Relaxed surfaces of Al2IrO6 (P42/mnm)

Miller indices refer to the conventional cell with roughly a = 4.5 Å, c = 8.9 Å. A slab's termination, or an adsorbate's site, needn't be the most stable one. Unless it was free, the lattice is the bulk crystal's, which may come from another functional.

A (110) slab with O added as an adsorbate (16 Al, 8 Ir and 49 O atoms, net moment 1.7 μB), relaxed in RPBE with the first 54 atoms held:
73
Lattice="6.3381 0 0 0 8.9417 0 0 0 27.6604" pbc="T T F"
O 0 4.471 5.9
O 3.169 1.512 6.583
O 3.169 7.429 6.583
Ir 0 4.471 7.638
O 1.168 0 7.664
Ir 3.169 0 7.666
O 5.17 0 7.664
O 1.258 2.897 7.704
O 5.08 2.897 7.704
O 1.258 6.045 7.704
O 5.08 6.045 7.704
Al 0 1.464 7.987
Al 3.169 2.835 8.02
Al 3.169 6.106 8.02
Al 0 7.478 7.987
O 3.169 4.471 8.895
O 3.169 1.412 9.12
O 3.169 7.529 9.12
O 0 4.471 9.628
O 0 1.526 9.797
O 0 7.416 9.797
O 1.909 0 11.045
O 4.429 0 11.045
Al 3.169 1.491 11.002
Al 0 2.998 10.975
O 1.917 2.961 10.954
O 4.421 2.961 10.954
Ir 3.169 4.471 10.997
Al 0 5.944 10.975
O 1.917 5.981 10.954
O 4.421 5.981 10.954
Al 3.169 7.45 11.002
Ir 0 0 11.055
O 0 4.471 12.236
O 0 1.548 12.265
O 0 7.393 12.265
O 3.169 1.548 12.894
O 3.169 4.471 12.926
O 3.169 7.394 12.894
O 1.259 0 14.115
Ir 3.169 0 14.104
O 5.079 0 14.115
Al 0 1.492 14.156
O 1.252 2.959 14.207
Al 3.169 2.997 14.183
O 5.086 2.959 14.207
Ir 0 4.471 14.163
Al 3.169 5.945 14.183
O 1.252 5.983 14.207
O 5.086 5.983 14.207
Al 0 7.45 14.156
O 3.169 1.526 15.363
O 3.169 7.416 15.363
O 3.169 4.471 15.536
O 0 1.469 16.107
O 0 4.471 16.058
O 0 7.472 16.107
Al 3.169 1.461 17.166
Al 3.169 7.481 17.166
O 1.942 2.895 17.431
O 4.396 2.895 17.431
Al 0 2.99 17.389
Al 0 5.951 17.389
O 1.942 6.047 17.431
O 4.396 6.047 17.431
Ir 0 0 17.482
O 1.998 0 17.487
O 4.34 0 17.487
Ir 3.169 4.471 17.529
O 0 4.471 18.524
O 0 1.459 18.611
O 0 7.483 18.611
O 3.169 4.471 19.252

A (110) slab with O added as an adsorbate (16 Al, 8 Ir and 49 O atoms, net moment 1.5 μB), relaxed in RPBE with the first 54 atoms held:
73
Lattice="6.3381 0 0 0 8.9417 0 0 0 27.6604" pbc="T T F"
O 0 4.471 5.9
O 3.169 1.512 6.583
O 3.169 7.429 6.583
Ir 0 4.471 7.638
O 1.168 0 7.664
Ir 3.169 0 7.666
O 5.17 0 7.664
O 1.258 2.897 7.704
O 5.08 2.897 7.704
O 1.258 6.045 7.704
O 5.08 6.045 7.704
Al 0 1.464 7.987
Al 3.169 2.835 8.02
Al 3.169 6.106 8.02
Al 0 7.478 7.987
O 3.169 4.471 8.895
O 3.169 1.412 9.12
O 3.169 7.529 9.12
O 0 4.471 9.628
O 0 1.526 9.797
O 0 7.416 9.797
O 1.909 0 11.045
O 4.429 0 11.045
Al 3.169 1.491 11.002
Al 0 2.998 10.975
O 1.917 2.961 10.954
O 4.421 2.961 10.954
Ir 3.169 4.471 10.997
Al 0 5.944 10.975
O 1.917 5.981 10.954
O 4.421 5.981 10.954
Al 3.169 7.45 11.002
Ir 0 0 11.055
O 0 4.471 12.236
O 0 1.548 12.265
O 0 7.393 12.265
O 3.169 1.548 12.894
O 3.169 4.471 12.926
O 3.169 7.394 12.894
O 1.259 0 14.115
Ir 3.169 0 14.104
O 5.079 0 14.115
Al 0 1.492 14.156
O 1.252 2.959 14.207
Al 3.169 2.997 14.183
O 5.086 2.959 14.207
Ir 0 4.471 14.163
Al 3.169 5.945 14.183
O 1.252 5.983 14.207
O 5.086 5.983 14.207
Al 0 7.45 14.156
O 3.169 1.526 15.363
O 3.169 7.416 15.363
O 3.169 4.471 15.536
O 0 1.418 16.052
O 0 7.519 16.134
O 0 4.445 16.262
Al 0 6.038 17.118
Al 3.169 1.5 17.169
Al 0 2.846 17.174
Al 3.169 7.497 17.151
O 1.924 6.064 17.422
O 4.414 6.064 17.422
O 1.988 0.03 17.487
O 4.35 0.03 17.487
Ir 0 0.086 17.513
O 1.919 2.915 17.452
O 4.419 2.915 17.452
Ir 3.169 4.494 17.516
O 0 1.64 18.622
O 0 6.587 19.012
O 0 7.928 19.11
O 3.169 4.501 19.254

A (110) slab with CO added as an adsorbate (16 Al, 1 C, 8 Ir and 49 O atoms, net moment 2.1 μB), relaxed in RPBE with the first 54 atoms held:
74
Lattice="6.3381 0 0 0 8.9417 0 0 0 27.6604" pbc="T T F"
O 0 4.471 5.9
O 3.169 1.512 6.583
O 3.169 7.429 6.583
Ir 0 4.471 7.638
O 1.168 0 7.664
Ir 3.169 0 7.666
O 5.17 0 7.664
O 1.258 2.897 7.704
O 5.08 2.897 7.704
O 1.258 6.045 7.704
O 5.08 6.045 7.704
Al 0 1.464 7.987
Al 3.169 2.835 8.02
Al 3.169 6.106 8.02
Al 0 7.478 7.987
O 3.169 4.471 8.895
O 3.169 1.412 9.12
O 3.169 7.529 9.12
O 0 4.471 9.628
O 0 1.526 9.797
O 0 7.416 9.797
O 1.909 0 11.045
O 4.429 0 11.045
Al 3.169 1.491 11.002
Al 0 2.998 10.975
O 1.917 2.961 10.954
O 4.421 2.961 10.954
Ir 3.169 4.471 10.997
Al 0 5.944 10.975
O 1.917 5.981 10.954
O 4.421 5.981 10.954
Al 3.169 7.45 11.002
Ir 0 0 11.055
O 0 4.471 12.236
O 0 1.548 12.265
O 0 7.393 12.265
O 3.169 1.548 12.894
O 3.169 4.471 12.926
O 3.169 7.394 12.894
O 1.259 0 14.115
Ir 3.169 0 14.104
O 5.079 0 14.115
Al 0 1.492 14.156
O 1.252 2.959 14.207
Al 3.169 2.997 14.183
O 5.086 2.959 14.207
Ir 0 4.471 14.163
Al 3.169 5.945 14.183
O 1.252 5.983 14.207
O 5.086 5.983 14.207
Al 0 7.45 14.156
O 3.169 1.526 15.363
O 3.169 7.416 15.363
O 3.169 4.471 15.536
O 0.064 7.513 16.039
O 0.051 1.47 16.087
O 6.323 4.444 16.31
Al 3.365 1.317 17.127
Al 0.028 6.096 17.148
Al 6.152 2.84 17.234
Al 3.216 7.466 17.176
O 2.089 0.045 17.539
O 4.299 2.847 17.534
Ir 3.142 4.545 17.45
O 4.46 6.035 17.509
O 1.945 6.105 17.486
Ir 0.085 8.92 17.495
O 4.432 8.851 17.453
O 1.632 3.207 18.041
O 6.267 1.44 18.606
O 0.063 7.413 18.585
O 2.912 4.367 19.443
C 1.862 3.57 19.459
O 1.164 3.208 20.361

A (110) slab with CO added as an adsorbate (16 Al, 1 C, 8 Ir and 49 O atoms, net moment 2.2 μB), relaxed in RPBE with the first 54 atoms held:
74
Lattice="6.3381 0 0 0 8.9417 0 0 0 27.6604" pbc="T T F"
O 0 4.471 5.9
O 3.169 1.512 6.583
O 3.169 7.429 6.583
Ir 0 4.471 7.638
O 1.168 0 7.664
Ir 3.169 0 7.666
O 5.17 0 7.664
O 1.258 2.897 7.704
O 5.08 2.897 7.704
O 1.258 6.045 7.704
O 5.08 6.045 7.704
Al 0 1.464 7.987
Al 3.169 2.835 8.02
Al 3.169 6.106 8.02
Al 0 7.478 7.987
O 3.169 4.471 8.895
O 3.169 1.412 9.12
O 3.169 7.529 9.12
O 0 4.471 9.628
O 0 1.526 9.797
O 0 7.416 9.797
O 1.909 0 11.045
O 4.429 0 11.045
Al 3.169 1.491 11.002
Al 0 2.998 10.975
O 1.917 2.961 10.954
O 4.421 2.961 10.954
Ir 3.169 4.471 10.997
Al 0 5.944 10.975
O 1.917 5.981 10.954
O 4.421 5.981 10.954
Al 3.169 7.45 11.002
Ir 0 0 11.055
O 0 4.471 12.236
O 0 1.548 12.265
O 0 7.393 12.265
O 3.169 1.548 12.894
O 3.169 4.471 12.926
O 3.169 7.394 12.894
O 1.259 0 14.115
Ir 3.169 0 14.104
O 5.079 0 14.115
Al 0 1.492 14.156
O 1.252 2.959 14.207
Al 3.169 2.997 14.183
O 5.086 2.959 14.207
Ir 0 4.471 14.163
Al 3.169 5.945 14.183
O 1.252 5.983 14.207
O 5.086 5.983 14.207
Al 0 7.45 14.156
O 3.169 1.526 15.363
O 3.169 7.416 15.363
O 3.169 4.471 15.536
O 0.003 1.423 16.059
O 0.004 7.519 16.06
O 0.004 4.471 16.298
Al 3.172 1.459 17.186
Al 0.002 2.835 17.172
Al 0.001 6.107 17.172
Al 3.172 7.483 17.186
Ir 3.175 4.471 17.382
Ir 0.003 0 17.507
O 2.006 0 17.514
O 4.338 0 17.512
O 4.423 2.911 17.542
O 4.423 6.031 17.542
O 1.921 2.912 17.556
O 1.92 6.03 17.557
O 0.003 1.505 18.609
O 0.002 7.437 18.609
O 3.198 4.476 20.016
C 2.279 4.546 20.755
O 1.377 4.612 21.494

A (110) slab (16 Al, 8 Ir and 48 O atoms, net moment 0.9 μB), relaxed in RPBE with the first 54 atoms held:
72
Lattice="6.3381 0 0 0 8.9417 0 0 0 27.6604" pbc="T T F"
O 0 4.471 5.9
O 3.169 1.512 6.583
O 3.169 7.429 6.583
Ir 0 4.471 7.638
O 1.168 0 7.664
Ir 3.169 0 7.666
O 5.17 0 7.664
O 1.258 2.897 7.704
O 5.08 2.897 7.704
O 1.258 6.045 7.704
O 5.08 6.045 7.704
Al 0 1.464 7.987
Al 3.169 2.835 8.02
Al 3.169 6.106 8.02
Al 0 7.478 7.987
O 3.169 4.471 8.895
O 3.169 1.412 9.12
O 3.169 7.529 9.12
O 0 4.471 9.628
O 0 1.526 9.797
O 0 7.416 9.797
O 1.909 0 11.045
O 4.429 0 11.045
Al 3.169 1.491 11.002
Al 0 2.998 10.975
O 1.917 2.961 10.954
O 4.421 2.961 10.954
Ir 3.169 4.471 10.997
Al 0 5.944 10.975
O 1.917 5.981 10.954
O 4.421 5.981 10.954
Al 3.169 7.45 11.002
Ir 0 0 11.055
O 0 4.471 12.236
O 0 1.548 12.265
O 0 7.393 12.265
O 3.169 1.548 12.894
O 3.169 4.471 12.926
O 3.169 7.394 12.894
O 1.259 0 14.115
Ir 3.169 0 14.104
O 5.079 0 14.115
Al 0 1.492 14.156
O 1.252 2.959 14.207
Al 3.169 2.997 14.183
O 5.086 2.959 14.207
Ir 0 4.471 14.163
Al 3.169 5.945 14.183
O 1.252 5.983 14.207
O 5.086 5.983 14.207
Al 0 7.45 14.156
O 3.169 1.526 15.363
O 3.169 7.416 15.363
O 3.169 4.471 15.536
O 0.002 1.411 16.042
O 0.003 7.532 16.042
O 0.002 4.472 16.269
Al 0.003 2.837 17.14
Al 0.003 6.106 17.14
Al 3.173 1.467 17.172
Al 3.172 7.478 17.172
Ir 0.004 0.001 17.492
O 2.003 0.001 17.495
O 4.342 0.001 17.495
O 1.913 2.895 17.459
O 4.43 2.895 17.458
Ir 3.172 4.472 17.52
O 1.914 6.047 17.459
O 4.43 6.048 17.459
O 0.004 1.51 18.578
O 0.005 7.434 18.578
O 3.175 4.47 19.259

A (110) slab with H added as an adsorbate (16 Al, 1 H, 8 Ir and 48 O atoms, net moment 0.1 μB), relaxed in RPBE with the first 54 atoms held:
73
Lattice="6.3381 0 0 0 8.9417 0 0 0 27.6604" pbc="T T F"
O 0 4.471 5.9
O 3.169 1.512 6.583
O 3.169 7.429 6.583
Ir 0 4.471 7.638
O 1.168 0 7.664
Ir 3.169 0 7.666
O 5.17 0 7.664
O 1.258 2.897 7.704
O 5.08 2.897 7.704
O 1.258 6.045 7.704
O 5.08 6.045 7.704
Al 0 1.464 7.987
Al 3.169 2.835 8.02
Al 3.169 6.106 8.02
Al 0 7.478 7.987
O 3.169 4.471 8.895
O 3.169 1.412 9.12
O 3.169 7.529 9.12
O 0 4.471 9.628
O 0 1.526 9.797
O 0 7.416 9.797
O 1.909 0 11.045
O 4.429 0 11.045
Al 3.169 1.491 11.002
Al 0 2.998 10.975
O 1.917 2.961 10.954
O 4.421 2.961 10.954
Ir 3.169 4.471 10.997
Al 0 5.944 10.975
O 1.917 5.981 10.954
O 4.421 5.981 10.954
Al 3.169 7.45 11.002
Ir 0 0 11.055
O 0 4.471 12.236
O 0 1.548 12.265
O 0 7.393 12.265
O 3.169 1.548 12.894
O 3.169 4.471 12.926
O 3.169 7.394 12.894
O 1.259 0 14.115
Ir 3.169 0 14.104
O 5.079 0 14.115
Al 0 1.492 14.156
O 1.252 2.959 14.207
Al 3.169 2.997 14.183
O 5.086 2.959 14.207
Ir 0 4.471 14.163
Al 3.169 5.945 14.183
O 1.252 5.983 14.207
O 5.086 5.983 14.207
Al 0 7.45 14.156
O 3.169 1.526 15.363
O 3.169 7.416 15.363
O 3.169 4.471 15.536
O 0.012 1.437 16.041
O 0.002 7.539 16.073
O 0.012 4.472 16.28
Al 0.006 6.095 17.15
Al 3.171 1.468 17.173
Al 0.015 2.852 17.163
Al 3.181 7.465 17.161
Ir 6.334 0.046 17.445
O 1.92 2.888 17.477
O 4.436 2.888 17.46
Ir 3.182 4.467 17.515
O 1.914 6.06 17.487
O 4.441 6.052 17.456
O 1.997 8.934 17.515
O 4.343 8.939 17.493
O 6.315 1.523 18.588
O 6.324 7.363 18.7
H 0.802 7.366 19.23
O 3.181 4.485 19.262

A (110) slab with H added as an adsorbate (16 Al, 1 H, 8 Ir and 48 O atoms, net moment 0.4 μB), relaxed in RPBE with the first 54 atoms held:
73
Lattice="6.3381 0 0 0 8.9417 0 0 0 27.6604" pbc="T T F"
O 0 4.471 5.9
O 3.169 1.512 6.583
O 3.169 7.429 6.583
Ir 0 4.471 7.638
O 1.168 0 7.664
Ir 3.169 0 7.666
O 5.17 0 7.664
O 1.258 2.897 7.704
O 5.08 2.897 7.704
O 1.258 6.045 7.704
O 5.08 6.045 7.704
Al 0 1.464 7.987
Al 3.169 2.835 8.02
Al 3.169 6.106 8.02
Al 0 7.478 7.987
O 3.169 4.471 8.895
O 3.169 1.412 9.12
O 3.169 7.529 9.12
O 0 4.471 9.628
O 0 1.526 9.797
O 0 7.416 9.797
O 1.909 0 11.045
O 4.429 0 11.045
Al 3.169 1.491 11.002
Al 0 2.998 10.975
O 1.917 2.961 10.954
O 4.421 2.961 10.954
Ir 3.169 4.471 10.997
Al 0 5.944 10.975
O 1.917 5.981 10.954
O 4.421 5.981 10.954
Al 3.169 7.45 11.002
Ir 0 0 11.055
O 0 4.471 12.236
O 0 1.548 12.265
O 0 7.393 12.265
O 3.169 1.548 12.894
O 3.169 4.471 12.926
O 3.169 7.394 12.894
O 1.259 0 14.115
Ir 3.169 0 14.104
O 5.079 0 14.115
Al 0 1.492 14.156
O 1.252 2.959 14.207
Al 3.169 2.997 14.183
O 5.086 2.959 14.207
Ir 0 4.471 14.163
Al 3.169 5.945 14.183
O 1.252 5.983 14.207
O 5.086 5.983 14.207
Al 0 7.45 14.156
O 3.169 1.526 15.363
O 3.169 7.416 15.363
O 3.169 4.471 15.536
O 0 1.457 16.047
O 0 7.515 16.072
O 0 4.47 16.289
Al 3.169 1.483 17.165
Al 0 2.86 17.193
Al 0 6.09 17.16
Al 3.169 7.465 17.158
Ir 0 0.066 17.411
O 1.983 0.008 17.474
O 4.355 0.008 17.474
O 1.917 2.896 17.466
O 4.421 2.896 17.466
Ir 3.169 4.471 17.522
O 1.911 6.052 17.466
O 4.427 6.052 17.466
O 0 1.569 18.59
O 0 7.385 18.638
O 3.169 4.488 19.269
H 0 7.476 19.601

A (110) slab with OH added as an adsorbate (16 Al, 1 H, 8 Ir and 49 O atoms, net moment 1 μB), relaxed in RPBE with the first 54 atoms held:
74
Lattice="6.3381 0 0 0 8.9417 0 0 0 27.6604" pbc="T T F"
O 0 4.471 5.9
O 3.169 1.512 6.583
O 3.169 7.429 6.583
Ir 0 4.471 7.638
O 1.168 0 7.664
Ir 3.169 0 7.666
O 5.17 0 7.664
O 1.258 2.897 7.704
O 5.08 2.897 7.704
O 1.258 6.045 7.704
O 5.08 6.045 7.704
Al 0 1.464 7.987
Al 3.169 2.835 8.02
Al 3.169 6.106 8.02
Al 0 7.478 7.987
O 3.169 4.471 8.895
O 3.169 1.412 9.12
O 3.169 7.529 9.12
O 0 4.471 9.628
O 0 1.526 9.797
O 0 7.416 9.797
O 1.909 0 11.045
O 4.429 0 11.045
Al 3.169 1.491 11.002
Al 0 2.998 10.975
O 1.917 2.961 10.954
O 4.421 2.961 10.954
Ir 3.169 4.471 10.997
Al 0 5.944 10.975
O 1.917 5.981 10.954
O 4.421 5.981 10.954
Al 3.169 7.45 11.002
Ir 0 0 11.055
O 0 4.471 12.236
O 0 1.548 12.265
O 0 7.393 12.265
O 3.169 1.548 12.894
O 3.169 4.471 12.926
O 3.169 7.394 12.894
O 1.259 0 14.115
Ir 3.169 0 14.104
O 5.079 0 14.115
Al 0 1.492 14.156
O 1.252 2.959 14.207
Al 3.169 2.997 14.183
O 5.086 2.959 14.207
Ir 0 4.471 14.163
Al 3.169 5.945 14.183
O 1.252 5.983 14.207
O 5.086 5.983 14.207
Al 0 7.45 14.156
O 3.169 1.526 15.363
O 3.169 7.416 15.363
O 3.169 4.471 15.536
O 6.334 1.463 16.104
O 0.003 4.471 16.093
O 6.334 7.478 16.104
Al 3.164 1.462 17.163
Al 3.164 7.48 17.163
O 1.935 2.893 17.42
O 4.388 2.887 17.429
Al 6.328 2.973 17.354
O 1.935 6.048 17.42
Al 6.328 5.969 17.354
O 4.388 6.055 17.429
O 1.994 0 17.491
O 4.334 0 17.492
Ir 6.333 0 17.486
Ir 3.158 4.471 17.514
O 0.016 4.471 18.533
O 6.333 1.472 18.613
O 6.333 7.47 18.613
O 3.174 4.471 19.248
H 5.942 4.471 19.406

A (110) slab with Cl added as an adsorbate (16 Al, 1 Cl, 8 Ir and 48 O atoms, net moment 0.8 μB), relaxed in RPBE with the first 54 atoms held:
73
Lattice="6.3381 0 0 0 8.9417 0 0 0 27.6604" pbc="T T F"
O 0 4.471 5.9
O 3.169 1.512 6.583
O 3.169 7.429 6.583
Ir 0 4.471 7.638
O 1.168 0 7.664
Ir 3.169 0 7.666
O 5.17 0 7.664
O 1.258 2.897 7.704
O 5.08 2.897 7.704
O 1.258 6.045 7.704
O 5.08 6.045 7.704
Al 0 1.464 7.987
Al 3.169 2.835 8.02
Al 3.169 6.106 8.02
Al 0 7.478 7.987
O 3.169 4.471 8.895
O 3.169 1.412 9.12
O 3.169 7.529 9.12
O 0 4.471 9.628
O 0 1.526 9.797
O 0 7.416 9.797
O 1.909 0 11.045
O 4.429 0 11.045
Al 3.169 1.491 11.002
Al 0 2.998 10.975
O 1.917 2.961 10.954
O 4.421 2.961 10.954
Ir 3.169 4.471 10.997
Al 0 5.944 10.975
O 1.917 5.981 10.954
O 4.421 5.981 10.954
Al 3.169 7.45 11.002
Ir 0 0 11.055
O 0 4.471 12.236
O 0 1.548 12.265
O 0 7.393 12.265
O 3.169 1.548 12.894
O 3.169 4.471 12.926
O 3.169 7.394 12.894
O 1.259 0 14.115
Ir 3.169 0 14.104
O 5.079 0 14.115
Al 0 1.492 14.156
O 1.252 2.959 14.207
Al 3.169 2.997 14.183
O 5.086 2.959 14.207
Ir 0 4.471 14.163
Al 3.169 5.945 14.183
O 1.252 5.983 14.207
O 5.086 5.983 14.207
Al 0 7.45 14.156
O 3.169 1.526 15.363
O 3.169 7.416 15.363
O 3.169 4.471 15.536
O 0 1.463 16.084
O 0 7.479 16.084
O 0 4.471 16.151
Al 3.169 1.46 17.163
Al 3.169 7.481 17.163
Al 0 2.931 17.312
Al 0 6.011 17.312
O 1.94 2.892 17.418
O 4.398 2.892 17.418
O 1.94 6.05 17.418
O 4.398 6.05 17.418
Ir 0 0 17.475
O 1.998 0 17.48
O 4.34 0 17.48
Ir 3.169 4.471 17.508
O 0 1.456 18.599
O 0 7.486 18.599
Cl 0 4.471 19.135
O 3.169 4.471 19.233

A (110) slab with N added as an adsorbate (16 Al, 8 Ir, 1 N and 48 O atoms, net moment 2.3 μB), relaxed in RPBE with the first 54 atoms held:
73
Lattice="6.3381 0 0 0 8.9417 0 0 0 27.6604" pbc="T T F"
O 0 4.471 5.9
O 3.169 1.512 6.583
O 3.169 7.429 6.583
Ir 0 4.471 7.638
O 1.168 0 7.664
Ir 3.169 0 7.666
O 5.17 0 7.664
O 1.258 2.897 7.704
O 5.08 2.897 7.704
O 1.258 6.045 7.704
O 5.08 6.045 7.704
Al 0 1.464 7.987
Al 3.169 2.835 8.02
Al 3.169 6.106 8.02
Al 0 7.478 7.987
O 3.169 4.471 8.895
O 3.169 1.412 9.12
O 3.169 7.529 9.12
O 0 4.471 9.628
O 0 1.526 9.797
O 0 7.416 9.797
O 1.909 0 11.045
O 4.429 0 11.045
Al 3.169 1.491 11.002
Al 0 2.998 10.975
O 1.917 2.961 10.954
O 4.421 2.961 10.954
Ir 3.169 4.471 10.997
Al 0 5.944 10.975
O 1.917 5.981 10.954
O 4.421 5.981 10.954
Al 3.169 7.45 11.002
Ir 0 0 11.055
O 0 4.471 12.236
O 0 1.548 12.265
O 0 7.393 12.265
O 3.169 1.548 12.894
O 3.169 4.471 12.926
O 3.169 7.394 12.894
O 1.259 0 14.115
Ir 3.169 0 14.104
O 5.079 0 14.115
Al 0 1.492 14.156
O 1.252 2.959 14.207
Al 3.169 2.997 14.183
O 5.086 2.959 14.207
Ir 0 4.471 14.163
Al 3.169 5.945 14.183
O 1.252 5.983 14.207
O 5.086 5.983 14.207
Al 0 7.45 14.156
O 3.169 1.526 15.363
O 3.169 7.416 15.363
O 3.169 4.471 15.536
O 0 1.393 16.094
O 0 7.549 16.094
O 0 4.471 16.276
Al 3.169 1.469 17.161
Al 0 2.853 17.157
Al 0 6.089 17.157
Al 3.169 7.473 17.161
O 1.918 2.905 17.44
O 4.421 2.905 17.44
O 1.918 6.037 17.44
O 4.421 6.037 17.44
Ir 0 0 17.521
O 2.003 0 17.464
O 4.335 0 17.464
Ir 3.169 4.471 17.522
O 0 1.686 18.723
O 0 7.255 18.723
N 0 0 19.316
O 3.169 4.471 19.259

A (110) slab with N added as an adsorbate (16 Al, 8 Ir, 1 N and 48 O atoms, net moment 2.7 μB), relaxed in RPBE with the first 54 atoms held:
73
Lattice="6.3381 0 0 0 8.9417 0 0 0 27.6604" pbc="T T F"
O 0 4.471 5.9
O 3.169 1.512 6.583
O 3.169 7.429 6.583
Ir 0 4.471 7.638
O 1.168 0 7.664
Ir 3.169 0 7.666
O 5.17 0 7.664
O 1.258 2.897 7.704
O 5.08 2.897 7.704
O 1.258 6.045 7.704
O 5.08 6.045 7.704
Al 0 1.464 7.987
Al 3.169 2.835 8.02
Al 3.169 6.106 8.02
Al 0 7.478 7.987
O 3.169 4.471 8.895
O 3.169 1.412 9.12
O 3.169 7.529 9.12
O 0 4.471 9.628
O 0 1.526 9.797
O 0 7.416 9.797
O 1.909 0 11.045
O 4.429 0 11.045
Al 3.169 1.491 11.002
Al 0 2.998 10.975
O 1.917 2.961 10.954
O 4.421 2.961 10.954
Ir 3.169 4.471 10.997
Al 0 5.944 10.975
O 1.917 5.981 10.954
O 4.421 5.981 10.954
Al 3.169 7.45 11.002
Ir 0 0 11.055
O 0 4.471 12.236
O 0 1.548 12.265
O 0 7.393 12.265
O 3.169 1.548 12.894
O 3.169 4.471 12.926
O 3.169 7.394 12.894
O 1.259 0 14.115
Ir 3.169 0 14.104
O 5.079 0 14.115
Al 0 1.492 14.156
O 1.252 2.959 14.207
Al 3.169 2.997 14.183
O 5.086 2.959 14.207
Ir 0 4.471 14.163
Al 3.169 5.945 14.183
O 1.252 5.983 14.207
O 5.086 5.983 14.207
Al 0 7.45 14.156
O 3.169 1.526 15.363
O 3.169 7.416 15.363
O 3.169 4.471 15.536
O 0 1.357 16.119
O 0 7.574 16.097
O 0 4.397 16.23
Al 0 6.019 16.922
Al 3.169 1.485 17.171
Al 0 2.83 17.181
Al 3.169 7.49 17.168
O 2.019 0.033 17.524
O 4.319 0.033 17.524
O 1.92 2.916 17.465
O 4.418 2.916 17.465
Ir 3.169 4.473 17.527
O 1.827 6.106 17.509
O 4.512 6.106 17.509
Ir 0 0.049 17.576
O 0 1.671 18.639
N 0 8.023 19.072
O 3.169 4.555 19.277
O 0 7.609 20.153

A (001) slab (16 Al, 8 Ir and 48 O atoms), relaxed in r2SCAN:
72
Lattice="6.2204 0 0 0 6.2197 0 0 0 30.5372" pbc="T T F"
O 1.762 0 7.208
O 4.458 0 7.208
O 1.348 3.11 7.208
O 4.872 3.11 7.208
Al 0 0 7.506
Al 3.11 3.11 7.506
Ir 3.11 0 8.598
Ir 0 3.11 8.598
O 0 1.222 8.74
O 3.11 1.888 8.74
O 3.11 4.331 8.74
O 0 4.998 8.74
O 1.892 0 10.111
O 4.328 0 10.111
O 1.218 3.11 10.111
O 5.002 3.11 10.111
Al 0 0 10.191
Al 3.11 3.11 10.191
Al 3.11 0 11.562
O 0 1.24 11.576
O 3.11 1.87 11.576
Al 0 3.11 11.562
O 3.11 4.35 11.576
O 0 4.98 11.576
Ir 0 0 13.077
O 1.886 0 13.059
O 4.334 0 13.059
O 1.224 3.11 13.059
Ir 3.11 3.11 13.077
O 4.996 3.11 13.059
Al 3.11 0 14.534
Al 0 3.11 14.534
O 0 1.238 14.571
O 3.11 1.872 14.571
O 3.11 4.347 14.571
O 0 4.982 14.571
Al 0 0 16.001
O 1.873 0 15.966
O 4.347 0 15.966
O 1.237 3.11 15.966
Al 3.11 3.11 16.001
O 4.983 3.11 15.966
Ir 3.11 0 17.459
O 0 1.223 17.477
O 3.11 1.887 17.477
Ir 0 3.11 17.459
O 3.11 4.333 17.477
O 0 4.997 17.477
Al 0 0 18.974
O 1.87 0 18.96
O 4.35 0 18.96
O 1.24 3.11 18.96
Al 3.11 3.11 18.974
O 4.981 3.11 18.96
Al 3.11 0 20.345
Al 0 3.11 20.345
O 0 1.218 20.426
O 3.11 1.892 20.426
O 3.11 4.328 20.426
O 0 5.002 20.426
O 1.888 0 21.797
O 4.332 0 21.797
O 1.222 3.11 21.797
O 4.998 3.11 21.797
Ir 0 0 21.939
Ir 3.11 3.11 21.939
Al 3.11 0 23.031
Al 0 3.11 23.031
O 0 1.348 23.328
O 3.11 1.762 23.328
O 3.11 4.458 23.328
O 0 4.872 23.328
